Relaxed structures from a DFT study of gaseous WF5(SMe); name: pentafluoro(methanethiolato)tungsten

They can include metastable forms and fragments. An ion may have rearranged or come apart. Learned potentials proposed many of the starting structures.

The neutral form of WF5(SMe) (1 C, 5 F, 3 H, 1 S and 1 W atoms, singlet), relaxed in ωB97X-D3(BJ):
11
pbc="F F F"
W 1.026 -0.295 0.797
F 2.095 1.098 0.216
F 1.016 0.438 2.477
F 0.297 -1.845 1.499
F 2.633 -1.248 0.858
F 0.76 -0.885 -0.929
C -1.612 0.517 -1.123
S -0.983 0.828 0.544
H -0.898 0.875 -1.862
H -1.786 -0.547 -1.262
H -2.549 1.064 -1.216

The cation of WF5(SMe) (1 C, 5 F, 3 H, 1 S and 1 W atoms, charge +1, doublet), relaxed in ωB97X-D3(BJ):
11
pbc="F F F"
W 1.036 -0.359 0.978
F 1.468 0.981 -0.176
F 0.838 0.872 2.293
F 0.162 -1.565 2.011
F 2.72 -0.869 1.358
F 0.795 -1.456 -0.454
C -1.412 0.496 -1.345
S -1.374 0.383 0.427
H -0.597 1.14 -1.687
H -1.253 -0.509 -1.753
H -2.381 0.885 -1.65

The anion of WF5(SMe) (1 C, 5 F, 3 H, 1 S and 1 W atoms, charge -1, doublet), relaxed in ωB97X-D3(BJ):
11
pbc="F F F"
W 0.663 -1.026 -0.375
F 1.31 0.605 -1.108
F 0.126 -2.683 0.368
F 2.463 -1.739 -0.518
F 0.348 -1.622 -2.145
F 1.085 -0.451 1.388
C -1.172 1.512 0.535
S -1.508 -0.119 -0.185
H -0.676 1.397 1.5
H -2.117 2.042 0.669
H -0.522 2.084 -0.128

The neutral form of WF4(SMe) (1 C, 4 F, 3 H, 1 S and 1 W atoms, doublet), relaxed in ωB97X-D3(BJ):
10
pbc="F F F"
W -0.232 0.82 1.183
F 1.113 0.474 2.386
F -1.508 0.426 2.523
F -1.251 2.251 0.65
F 1.086 1.334 -0.087
C 0.25 -1.056 -1.454
S -0.783 -1.019 0.041
H -0.028 -1.961 -1.994
H 0.052 -0.18 -2.066
H 1.302 -1.089 -1.183

The cation of WF4(SMe) (1 C, 4 F, 3 H, 1 S and 1 W atoms, charge +1, singlet), relaxed in ωB97X-D3(BJ):
10
pbc="F F F"
W -0.226 0.802 1.175
F 1.09 0.524 2.387
F -1.458 0.398 2.438
F -1.205 2.242 0.684
F 1.042 1.319 -0.02
C 0.253 -1.044 -1.469
S -0.765 -1.028 0.053
H -0.051 -1.959 -1.977
H 0.014 -0.171 -2.072
H 1.305 -1.084 -1.198

The anion of WF4(SMe) (1 C, 4 F, 3 H, 1 S and 1 W atoms, charge -1, triplet), relaxed in ωB97X-D3(BJ):
10
pbc="F F F"
W -0.304 0.811 1.16
F 1.137 0.9 2.399
F -1.525 0.291 2.646
F -1.438 2.288 0.766
F 0.958 1.517 -0.235
C 0.317 -1.156 -1.472
S -0.672 -1.171 0.059
H -0.349 -1.286 -2.327
H 0.848 -0.21 -1.55
H 1.028 -1.984 -1.445
